Relaxed structures from a DFT study of interstitial H near the interface of amorphous HfO2 on amorphous InGaZn4O7

They can include metastable forms and reference structures, such as a clean host or a free molecule. Learned potentials proposed many of the starting structures, and made any amorphous part.

A periodic cell (Ga11HHf40In11O157Zn44, charge +1), relaxed in r2SCAN:
264
Lattice="11 0 0 0 11 0 0 0 26.5684" pbc="T T T"
O 4.374 8.584 0.159
O 10.915 7.078 0.552
O 2.917 6.477 0.683
In 1.48 2.478 0.849
O 6.768 8.932 0.925
O 9.721 9.467 0.882
Zn 0.155 10.762 1.076
O 6.182 5.562 1.242
Zn 7.468 7.129 1.184
Zn 5.898 1.708 1.501
O 1.285 4.441 1.483
Zn 2.864 8.35 1.538
O 1.851 9.935 1.53
O 5.153 10.919 1.535
In 7.995 10.479 1.591
O 10.863 1.555 2.034
Zn 4.424 6.007 1.98
Zn 3.317 0.032 2.185
Zn 10.215 7.926 2.204
O 7.801 1.417 2.324
O 2.643 1.844 2.48
O 5.386 3.292 2.471
Zn 5.554 9.11 2.532
O 8.898 4.112 2.681
Zn 6.937 4.364 2.704
Ga 9.303 2.344 2.786
O 8.472 7.245 2.816
O 4.257 7.771 2.901
Zn 1.484 5.155 3.223
O 3.473 5.396 3.61
O 7.069 9.932 3.584
Zn 0.999 1.839 3.721
In 3.763 3.207 3.724
O 0.142 6.502 3.653
O 10.286 9.17 3.922
O 4.009 10.581 4.028
In 9.067 5.701 4.144
Zn 5.817 0.216 4.386
O 1.744 3.515 4.445
O 9.974 1.876 4.523
Zn 8.251 8.735 4.537
O 7.088 4.897 4.607
Ga 3.621 7.01 4.65
O 2.214 8.35 4.565
Zn 10.181 10.939 4.739
Ga 0.43 7.948 4.776
O 5.081 2.073 4.989
O 1.287 0.294 5.093
Ga 2.754 10.023 5.179
Zn 6.411 3.371 5.498
O 8.3 7.193 5.684
O 5.072 7.381 5.722
Zn 1.079 4.691 5.918
O 10.075 4.961 5.871
Zn 9.595 3.065 6.122
Zn 6.548 6.152 6.111
O 8.905 10.365 6.096
O 2.425 6.101 6.237
O 6.027 10.853 6.377
Ga 1.206 1.362 6.638
O 0.123 7.932 6.582
Zn 4.701 1.327 6.741
O 7.797 2.42 6.726
Zn 5.378 8.989 6.749
Ga 7.714 0.501 6.933
O 0.495 3.01 6.929
O 5.368 4.501 6.873
O 3.31 9.481 6.891
In 9.486 6.582 7.343
O 2.881 1.13 7.375
Zn 10.242 9.57 7.383
Zn 3.734 5.309 7.488
Zn 2.017 7.685 7.553
O 0.085 0.338 7.689
O 7.639 5.536 7.97
O 6.365 8.354 8.347
In 6.593 3.666 8.429
O 5.247 2.026 8.487
Ga 2.686 10.475 8.463
O 7.72 0.282 8.745
Zn 0.665 3.897 8.727
O 10.707 5.579 8.737
O 3.498 6.917 8.837
O 9.421 8.399 8.752
O 1.45 9.128 8.817
O 2.628 4.165 8.875
Zn 3.338 2.374 9.2
Ga 0.246 0.945 9.434
Zn 4.651 8.371 9.452
Zn 5.762 0.556 9.617
In 6.752 6.475 9.609
O 4.21 10.265 9.591
O 2.054 0.801 9.81
O 10.687 2.618 9.815
In 7.727 9.359 9.798
O 5.356 4.91 10.021
In 10.965 8.963 10.322
Zn 8.283 1.371 10.425
O 7.378 3.135 10.409
In 3.298 5.528 10.448
O 10.114 10.899 10.382
Ga 10.299 5.932 10.47
O 8.445 6.138 10.877
O 6.064 8.013 10.857
O 4.086 2.115 11.032
O 6.917 0 11.091
O 0.563 7.125 11.064
Zn 5.583 3.372 11.366
In 3.334 0.006 11.521
O 8.954 8.882 11.5
Zn 8.426 4.286 11.639
O 10.425 4.569 11.729
Zn 10.777 2.644 11.774
O 1.591 9.814 11.914
O 2.295 4.608 12.073
O 3.719 6.908 12.087
Zn 2.078 7.974 12.17
Zn 9.418 10.647 12.244
O 9.088 1.619 12.292
Zn 2.751 2.684 12.395
Zn 8.305 7.402 12.545
Ga 5.173 7.967 12.57
O 4.712 9.757 12.58
Zn 6.38 10.797 12.938
O 1.024 1.841 12.976
Zn 0.569 5.464 13.073
O 5.143 4.028 13.164
O 6.551 7.041 13.414
O 3.712 0.962 13.452
O 8.18 4.122 13.563
Zn 3.485 5.14 13.611
Zn 1.046 10.889 13.688
O 6.538 1.63 13.779
O 1.391 7.136 13.768
Ga 8.269 2.289 13.86
O 9.55 6.677 13.878
O 10.211 9.993 13.875
Zn 6.48 5.103 13.973
Zn 10.744 8.141 14.317
O 7.157 9.601 14.281
O 2.955 3.229 14.399
O 10.933 4.286 14.639
Zn 4.076 10.28 14.591
Hf 4.805 2.252 14.677
O 4.516 8.224 14.716
O 2.18 9.748 14.879
Hf 1.141 2.714 14.99
O 9.304 1.539 15.183
Hf 9.275 5.271 15.336
O 3.104 5.776 15.436
Hf 2.575 7.734 15.409
Hf 8.738 10.344 15.365
Hf 6.504 7.859 15.52
O 0.973 0.882 15.613
O 7.255 5.908 15.612
O 4.756 0.698 16.015
O 5.104 3.781 16.042
O 0.637 7.955 16.145
O 8.463 8.359 16.105
O 8.19 3.773 16.234
O 7.525 0.47 16.547
O 10.239 10.016 16.62
O 1.837 3.332 16.824
Hf 1.301 10.285 16.86
O 5.359 6.562 17.018
O 5.87 9.101 17.015
Hf 3.389 4.656 17.118
O 9.803 6.031 17.126
Hf 8.722 2.076 17.219
O 2.893 8.771 17.188
Hf 6.589 4.721 17.37
Hf 10.084 8.04 17.447
Hf 5.831 0.069 17.659
O 1.933 0.695 18.094
O 10.239 3.519 18.072
Hf 4.457 7.92 18.19
O 10.135 1.036 18.304
O 7.232 2.866 18.333
O 2.962 6.227 18.344
Hf 0.9 2.306 18.514
O 4.876 4.267 18.509
O 0.327 9.374 18.63
O 7.67 5.832 18.75
O 8.739 8.659 18.914
O 7.467 0.283 19.012
O 4.721 9.873 18.973
O 5.074 1.493 19.22
Hf 9.554 5.109 19.185
O 2.297 3.789 19.258
O 0.266 6.817 19.331
Hf 9.329 10.604 19.559
O 5.587 7.384 19.851
Hf 4.171 3.227 20.093
Hf 1.825 5.662 20.101
Hf 7.18 1.985 20.308
Hf 7.632 7.658 20.261
O 8.622 3.626 20.394
Hf 1.042 8.759 20.363
O 0.602 1.984 20.518
O 2.373 10.297 20.568
Hf 4.332 10.959 20.559
O 10.915 4.657 20.75
O 2.711 7.556 20.669
O 8.946 1.109 20.86
O 8.942 6.386 20.948
O 10.851 10.332 21.037
O 5.88 3.422 21.131
O 3.312 1.658 21.193
O 3.573 5.007 21.228
O 8.321 9.504 21.287
O 6.136 0.509 21.436
Hf 9.988 2.722 21.567
Hf 4.658 7.35 21.695
Hf 1.555 0.706 21.827
O 4.685 9.415 21.892
O 10.919 7.961 22.042
O 6.689 7.947 22.136
O 1.374 5.905 22.333
Hf 10.188 5.861 22.466
O 7.823 2.514 22.719
Hf 6.572 10.019 22.696
O 5.688 5.89 22.814
Hf 9.865 9.855 22.825
O 10.81 1.12 22.952
O 1.705 3.217 22.952
Hf 6.51 4.036 23.002
O 1.576 9.706 23.002
O 10.276 3.909 23.212
Hf 2.921 4.642 23.161
O 3.518 7.289 23.39
Hf 1.484 7.692 23.431
O 8.245 5.437 23.453
O 8.259 10.845 23.571
O 4.598 3.447 23.661
O 2.333 0.961 23.78
O 8.827 8.218 23.755
Hf 7.132 7.085 24.046
O 5.707 0.554 24.228
Hf 0.506 2.445 24.49
O 10.933 6.697 24.473
O 6.042 8.859 24.503
Hf 7.738 1.463 24.659
O 10.733 9.65 24.737
Hf 4.024 1.811 24.822
Zn 9.105 4.105 24.904
O 2.445 5.631 24.892
O 7.133 3.548 25.028
Hf 1.788 10.411 24.994
O 9.516 2.07 25.121
O 2.075 8.385 25.29
O 5.601 6.138 25.39
Hf 3.774 7.21 25.487
O 2.375 2.874 25.576
Hf 9.835 8.071 25.643
O 10.953 4.079 25.746
O 3.632 10.945 25.736
O 8.146 7 25.913
O 0.791 0.853 26.059
Hf 5.548 10.153 26.065
O 7.272 0.345 26.328
H 5.971 6.27 26.294
O 5.051 2.417 26.411
Zn 5.915 4.113 26.448
Hf 1.058 5.601 26.423

A periodic cell (Ga11HHf40In11O157Zn44, charge +1), relaxed in r2SCAN:
264
Lattice="11 0 0 0 11 0 0 0 26.5684" pbc="T T T"
O 4.378 8.613 0.191
H 6.068 5.829 0.481
O 10.937 7.123 0.582
O 2.928 6.51 0.686
In 1.453 2.544 0.808
O 6.757 9.044 0.945
O 9.692 9.517 0.9
Zn 0.113 10.829 1.062
Zn 7.536 7.317 1.229
Zn 5.843 1.837 1.438
O 1.836 9.999 1.438
O 5.134 0.012 1.51
O 1.301 4.5 1.48
O 6.189 5.882 1.469
Zn 2.834 8.403 1.493
In 7.98 10.587 1.601
O 10.828 1.624 2.01
Zn 4.337 6.099 2.042
Zn 3.291 0.096 2.149
Zn 10.255 8.007 2.226
O 7.751 1.533 2.297
O 5.306 3.433 2.388
O 2.609 1.904 2.454
Zn 5.51 9.192 2.537
O 8.874 4.195 2.657
Zn 6.916 4.384 2.665
Ga 9.278 2.424 2.766
O 8.507 7.367 2.871
O 4.19 7.881 2.934
Zn 1.453 5.211 3.226
O 7.052 10.011 3.58
Zn 0.974 1.901 3.697
In 3.732 3.271 3.698
O 3.43 5.471 3.662
O 0.131 6.564 3.672
O 10.299 9.248 3.938
O 3.979 10.662 4.004
In 9.039 5.764 4.145
Zn 5.792 0.289 4.37
O 1.718 3.567 4.441
O 9.942 1.944 4.501
Zn 8.24 8.789 4.519
O 7.059 4.956 4.578
O 2.183 8.421 4.61
Zn 10.168 0.012 4.741
Ga 3.589 7.094 4.675
Ga 0.407 8.006 4.804
O 5.064 2.147 4.961
O 1.274 0.372 5.084
Ga 2.742 10.101 5.175
Zn 6.393 3.439 5.49
O 8.27 7.251 5.696
O 5.047 7.441 5.742
Zn 1.056 4.742 5.919
O 10.05 5.013 5.866
Zn 9.573 3.119 6.112
Zn 6.525 6.208 6.1
O 8.89 10.433 6.093
O 2.39 6.154 6.27
O 6.008 10.92 6.365
Ga 1.196 1.418 6.639
O 0.086 7.975 6.603
Zn 4.681 1.396 6.722
O 7.776 2.478 6.722
Zn 5.369 9.055 6.758
Ga 7.691 0.559 6.929
O 0.466 3.058 6.927
O 5.358 4.554 6.874
O 3.315 9.566 6.883
In 9.463 6.623 7.348
O 2.87 1.201 7.383
Zn 10.202 9.62 7.378
Zn 3.721 5.352 7.491
Zn 1.985 7.705 7.577
O 0.098 0.362 7.688
O 7.628 5.573 7.98
In 6.587 3.704 8.426
O 6.354 8.4 8.354
O 5.242 2.067 8.478
Ga 2.682 10.517 8.458
O 7.714 0.323 8.739
Zn 0.652 3.931 8.728
O 10.691 5.612 8.739
O 9.406 8.441 8.755
O 1.466 9.151 8.828
O 2.616 4.195 8.879
O 3.494 6.944 8.852
Zn 3.33 2.405 9.2
Ga 0.244 0.968 9.434
Zn 4.642 8.401 9.454
Zn 5.753 0.595 9.606
In 6.744 6.504 9.62
O 4.209 10.297 9.589
O 2.05 0.822 9.816
O 10.687 2.64 9.817
In 7.716 9.392 9.799
O 5.352 4.931 10.027
In 10.961 8.98 10.31
Zn 8.277 1.394 10.422
O 7.376 3.159 10.408
O 10.115 10.915 10.377
In 3.295 5.544 10.452
Ga 10.292 5.951 10.476
O 8.44 6.155 10.886
O 6.051 8.033 10.865
O 4.086 2.127 11.028
O 6.904 0.023 11.083
O 0.558 7.147 11.063
Zn 5.581 3.385 11.36
In 3.338 0.013 11.517
O 8.943 8.902 11.502
Zn 8.424 4.302 11.642
O 10.425 4.584 11.731
Zn 10.781 2.658 11.777
O 1.595 9.825 11.921
O 2.295 4.609 12.078
O 3.714 6.91 12.099
Zn 2.073 7.983 12.17
Zn 9.435 10.66 12.241
O 9.091 1.627 12.284
Zn 2.752 2.685 12.398
Zn 8.305 7.42 12.55
Ga 5.169 7.966 12.581
O 4.708 9.76 12.591
Zn 6.388 10.787 12.929
O 1.02 1.848 12.984
Zn 0.582 5.455 13.075
O 5.145 4.021 13.166
O 3.703 0.966 13.448
O 6.55 7.029 13.412
O 8.187 4.118 13.567
Zn 3.492 5.137 13.612
Zn 1.056 10.889 13.692
O 6.542 1.62 13.776
O 1.393 7.132 13.767
Ga 8.27 2.284 13.852
O 9.545 6.678 13.883
O 10.22 9.989 13.872
Zn 6.484 5.093 13.974
Zn 10.749 8.136 14.309
O 7.159 9.584 14.272
O 2.96 3.227 14.407
O 10.942 4.282 14.644
Zn 4.082 10.275 14.589
Hf 4.809 2.238 14.673
O 4.52 8.209 14.712
O 2.188 9.746 14.891
Hf 1.149 2.709 14.997
O 9.303 1.522 15.169
Hf 9.28 5.264 15.335
O 3.109 5.768 15.439
Hf 2.58 7.725 15.407
Hf 8.737 10.331 15.352
Hf 6.503 7.836 15.518
O 0.974 0.877 15.627
O 7.259 5.889 15.617
O 4.768 0.677 16.007
O 5.115 3.763 16.037
O 0.64 7.952 16.142
O 8.462 8.343 16.099
O 8.207 3.759 16.239
O 7.532 0.449 16.543
O 10.232 10.002 16.618
O 1.854 3.32 16.835
Hf 1.299 10.266 16.863
O 5.358 6.525 17.024
O 5.87 9.07 17.012
Hf 3.409 4.639 17.112
O 9.818 6.016 17.13
Hf 8.74 2.054 17.204
O 2.894 8.734 17.197
Hf 6.602 4.686 17.375
Hf 10.073 8.027 17.43
Hf 5.839 0.034 17.656
O 1.949 0.665 18.1
O 10.253 3.494 18.071
Hf 4.461 7.882 18.201
O 10.15 1.008 18.288
O 7.238 2.806 18.32
O 2.981 6.188 18.364
Hf 0.911 2.276 18.512
O 4.885 4.218 18.51
O 0.312 9.354 18.636
O 7.679 5.778 18.75
O 8.746 8.606 18.918
O 7.477 0.21 19.005
O 4.723 9.834 18.968
O 5.079 1.442 19.221
Hf 9.563 5.076 19.189
O 2.308 3.742 19.285
O 0.307 6.799 19.372
Hf 9.361 10.556 19.536
O 5.615 7.361 19.86
Hf 4.177 3.169 20.087
Hf 1.852 5.619 20.121
Hf 7.2 1.914 20.29
Hf 7.649 7.636 20.297
O 8.626 3.596 20.378
Hf 1.041 8.689 20.362
O 0.613 1.941 20.513
O 2.378 10.235 20.57
Hf 4.339 10.901 20.563
O 2.73 7.514 20.684
O 8.98 1.062 20.813
O 10.928 4.625 20.756
O 8.956 6.342 20.957
O 10.859 10.27 21.045
O 5.894 3.353 21.111
O 3.328 1.597 21.216
O 3.616 4.981 21.234
O 8.336 9.447 21.292
O 6.159 0.441 21.427
Hf 9.988 2.685 21.563
Hf 4.685 7.294 21.704
Hf 1.544 0.644 21.811
O 4.694 9.366 21.896
O 10.934 7.908 22.074
O 6.701 7.899 22.184
O 1.404 5.865 22.354
Hf 10.218 5.834 22.47
O 7.904 2.457 22.634
Hf 6.563 9.965 22.716
O 5.724 5.835 22.827
Hf 9.867 9.791 22.831
O 10.81 1.102 22.932
Hf 6.621 4.01 22.909
O 1.778 3.197 22.953
O 1.57 9.66 23.032
O 10.319 3.877 23.211
Hf 2.967 4.639 23.174
O 3.562 7.261 23.402
O 8.287 5.415 23.469
Hf 1.533 7.655 23.461
O 8.265 10.797 23.56
O 4.679 3.453 23.695
O 2.284 0.91 23.778
O 8.813 8.178 23.797
Hf 7.114 7.02 24.14
O 5.712 0.48 24.193
Hf 0.539 2.424 24.464
O 10.961 6.678 24.514
Hf 7.772 1.435 24.63
O 5.984 8.761 24.557
Hf 3.988 1.721 24.728
O 10.715 9.653 24.763
O 7.157 3.48 24.902
Zn 9.15 4.076 24.916
O 2.502 5.626 24.908
Hf 1.764 10.364 25.035
O 9.534 2.063 25.111
O 2.099 8.348 25.31
O 2.412 2.843 25.536
O 5.57 5.991 25.509
Hf 3.902 7.189 25.505
Zn 5.479 4.095 25.723
Hf 9.842 8.07 25.666
O 3.628 10.925 25.707
O 0.017 4.062 25.759
O 0.791 0.872 26.049
O 8.158 7 25.973
Hf 5.548 10.167 26.08
O 7.28 0.374 26.299
O 5.014 2.381 26.316
Hf 1.084 5.657 26.408

A periodic cell (Ga11HHf40In11O157Zn44, charge -1), relaxed in r2SCAN:
264
Lattice="11 0 0 0 11 0 0 0 26.5684" pbc="T T T"
O 4.442 8.509 0.043
H 4.146 5.07 0.135
O 10.796 7.125 0.582
O 2.636 6.672 0.75
In 1.585 2.539 0.8
O 6.804 8.993 0.916
O 9.745 9.565 0.899
Zn 0.179 10.855 1.026
Zn 7.372 7.135 1.12
Zn 5.94 1.792 1.43
O 6.275 5.589 1.352
Zn 2.854 8.48 1.366
O 1.28 4.467 1.462
O 1.872 10.059 1.539
O 5.198 10.966 1.544
In 8.005 10.553 1.568
Zn 4.353 5.941 1.776
O 10.925 1.63 2.004
Zn 3.373 0.098 2.181
Zn 10.168 8.009 2.211
O 7.854 1.483 2.281
O 2.688 1.907 2.467
Zn 5.6 9.163 2.506
O 5.464 3.231 2.61
Ga 9.359 2.394 2.747
O 8.951 4.154 2.696
Zn 6.966 4.401 2.693
O 4.308 7.809 2.734
O 8.443 7.311 2.828
Zn 1.507 5.195 3.197
O 3.488 5.46 3.563
O 7.091 9.996 3.589
Zn 1.033 1.868 3.695
In 3.782 3.259 3.74
O 0.145 6.497 3.681
O 10.325 9.176 3.94
O 4.028 10.561 4.024
In 9.068 5.736 4.128
Zn 5.813 0.255 4.387
O 1.76 3.546 4.446
Ga 3.771 7.142 4.407
O 9.995 1.882 4.497
Zn 8.231 8.702 4.459
O 7.119 4.885 4.643
O 2.261 8.329 4.586
Zn 10.176 10.95 4.705
Ga 0.468 7.937 4.784
O 1.312 0.31 5.087
O 5.037 2.066 5.05
Ga 2.767 10.029 5.181
Zn 6.381 3.367 5.469
O 8.279 7.218 5.696
O 5.082 7.408 5.657
Zn 1.021 4.665 5.924
O 10.03 4.953 5.876
Zn 9.56 3.057 6.084
Zn 6.539 6.15 6.092
O 8.926 10.424 6.105
O 2.271 6.024 6.436
O 6.031 10.849 6.388
Ga 1.203 1.345 6.644
O 0.093 7.947 6.58
O 7.776 2.422 6.738
Zn 5.369 8.988 6.748
Zn 4.684 1.292 6.778
Ga 7.703 0.508 6.944
O 0.445 2.97 6.935
O 5.361 4.519 6.885
O 3.342 9.536 6.894
In 9.476 6.572 7.33
O 2.866 1.155 7.427
Zn 10.198 9.565 7.36
Zn 3.701 5.269 7.479
Zn 1.943 7.576 7.628
O 0.16 0.264 7.725
O 7.641 5.526 7.987
O 6.354 8.345 8.349
In 6.599 3.654 8.418
O 5.255 2.017 8.509
Ga 2.678 10.451 8.472
Zn 0.664 3.892 8.714
O 10.702 5.576 8.738
O 7.723 0.268 8.757
O 9.417 8.399 8.761
O 2.62 4.129 8.927
O 3.537 6.887 8.879
O 1.504 9.054 8.865
Zn 3.334 2.345 9.217
Ga 0.257 0.93 9.45
Zn 4.643 8.367 9.464
Zn 5.764 0.55 9.639
In 6.736 6.465 9.608
O 4.215 10.26 9.605
O 2.057 0.761 9.849
O 10.693 2.601 9.815
In 7.719 9.345 9.809
O 5.375 4.883 10.05
In 10.964 8.953 10.321
Zn 8.295 1.347 10.44
O 7.388 3.108 10.407
O 10.12 10.893 10.406
In 3.322 5.5 10.467
Ga 10.289 5.919 10.47
O 8.438 6.126 10.879
O 6.072 8.006 10.866
O 4.093 2.094 11.05
O 0.542 7.113 11.083
O 6.922 10.989 11.109
Zn 5.595 3.345 11.377
O 8.957 8.876 11.508
In 3.336 10.985 11.54
Zn 8.422 4.267 11.629
O 10.421 4.55 11.721
Zn 10.771 2.626 11.779
O 1.591 9.788 11.928
O 2.294 4.599 12.087
O 3.728 6.897 12.105
Zn 2.075 7.948 12.174
O 9.089 1.597 12.318
Zn 9.425 10.627 12.276
Zn 2.747 2.668 12.396
Zn 8.313 7.391 12.544
Ga 5.178 7.96 12.589
O 4.731 9.752 12.588
O 1.024 1.811 12.966
Zn 6.394 10.795 12.964
Zn 0.566 5.45 13.07
O 5.139 4.019 13.172
O 6.567 7.041 13.419
O 3.716 0.943 13.468
O 8.17 4.103 13.547
Zn 3.471 5.117 13.639
Zn 1.054 10.861 13.699
O 6.538 1.631 13.797
O 1.402 7.113 13.779
Ga 8.275 2.274 13.893
O 9.563 6.656 13.863
O 10.22 9.964 13.908
Zn 6.476 5.102 13.964
O 7.19 9.604 14.298
O 2.941 3.207 14.385
Zn 10.751 8.108 14.353
O 10.927 4.253 14.614
Zn 4.085 10.273 14.609
Hf 4.798 2.255 14.693
O 4.537 8.216 14.714
O 2.192 9.723 14.874
Hf 1.128 2.681 14.988
O 9.339 1.532 15.202
Hf 9.265 5.239 15.311
Hf 2.596 7.721 15.416
Hf 8.772 10.31 15.418
O 3.099 5.759 15.461
Hf 6.532 7.86 15.539
O 0.989 0.844 15.61
O 7.254 5.895 15.599
O 4.759 0.698 16.025
O 5.073 3.775 16.058
O 8.487 8.338 16.124
O 8.17 3.741 16.202
O 0.663 7.931 16.159
O 7.535 0.469 16.543
O 10.269 9.976 16.692
O 1.827 3.312 16.8
Hf 1.327 10.261 16.886
O 5.385 6.593 17.011
O 5.892 9.121 17.024
O 9.789 6.005 17.068
Hf 8.722 2.075 17.241
Hf 3.36 4.661 17.169
O 2.934 8.79 17.167
Hf 6.596 4.734 17.369
Hf 10.152 7.978 17.516
Hf 5.838 0.095 17.676
O 1.936 0.692 18.101
O 10.231 3.512 18.056
Hf 4.487 7.944 18.191
O 10.153 1.027 18.302
O 7.243 2.904 18.337
O 2.973 6.274 18.366
Hf 0.893 2.306 18.508
O 4.887 4.317 18.51
O 7.685 5.846 18.721
O 0.455 9.281 18.671
O 8.776 8.673 18.926
O 7.489 0.334 19.003
O 4.719 9.908 18.983
O 5.087 1.52 19.195
O 2.297 3.842 19.182
Hf 9.569 5.126 19.17
O 0.173 6.685 19.195
Hf 9.322 10.624 19.595
O 5.604 7.439 19.848
Hf 4.18 3.275 20.099
Hf 1.781 5.668 20.12
Hf 7.196 2.041 20.326
Hf 7.647 7.699 20.293
O 8.635 3.665 20.394
O 0.598 2.037 20.503
Hf 1.117 8.879 20.48
Hf 4.366 0.019 20.574
O 2.406 10.393 20.63
O 2.689 7.552 20.733
O 10.915 4.675 20.764
O 8.963 1.161 20.86
O 8.94 6.409 20.954
O 10.857 10.402 21.049
O 5.876 3.44 21.126
O 3.335 1.73 21.158
O 3.471 4.913 21.258
O 8.342 9.553 21.272
O 6.16 0.567 21.424
Hf 9.991 2.785 21.584
Hf 4.682 7.411 21.712
Hf 1.581 0.835 21.871
O 4.705 9.477 21.91
O 10.972 7.937 22.023
O 6.708 8.036 22.151
O 1.357 5.861 22.366
O 5.801 5.904 22.514
Hf 10.162 5.934 22.508
O 7.825 2.589 22.69
Hf 6.635 10.077 22.694
O 1.623 3.067 22.876
Hf 9.933 9.914 22.881
O 10.824 1.135 22.997
Hf 6.496 4.111 23.011
O 1.508 9.672 22.978
O 10.263 3.955 23.24
Hf 2.806 4.536 23.186
O 3.6 7.217 23.425
O 8.278 5.512 23.487
Hf 1.567 7.65 23.465
O 8.306 10.941 23.545
O 4.573 3.507 23.64
O 2.534 0.856 23.707
O 8.907 8.295 23.737
Hf 7.127 7.145 24.076
O 5.722 0.63 24.191
Hf 0.414 2.49 24.542
O 10.942 6.768 24.505
O 6.204 9.007 24.481
Hf 7.694 1.533 24.66
Hf 4.091 1.832 24.834
O 10.758 9.776 24.8
Zn 9.051 4.18 24.942
O 2.322 5.649 24.863
O 7.101 3.603 25.012
Hf 1.852 10.412 24.959
O 5.676 6.194 25.124
O 9.477 2.104 25.166
O 2.16 8.415 25.257
O 2.361 2.929 25.444
Hf 3.871 6.946 25.553
Hf 9.837 8.169 25.648
O 10.895 4.124 25.77
O 3.664 10.988 25.796
O 8.173 7.109 25.895
O 0.857 0.92 26.022
Hf 5.558 10.143 26.065
O 7.267 0.387 26.304
Zn 5.727 4.435 26.3
O 5.096 2.486 26.388
Hf 0.975 5.697 26.444
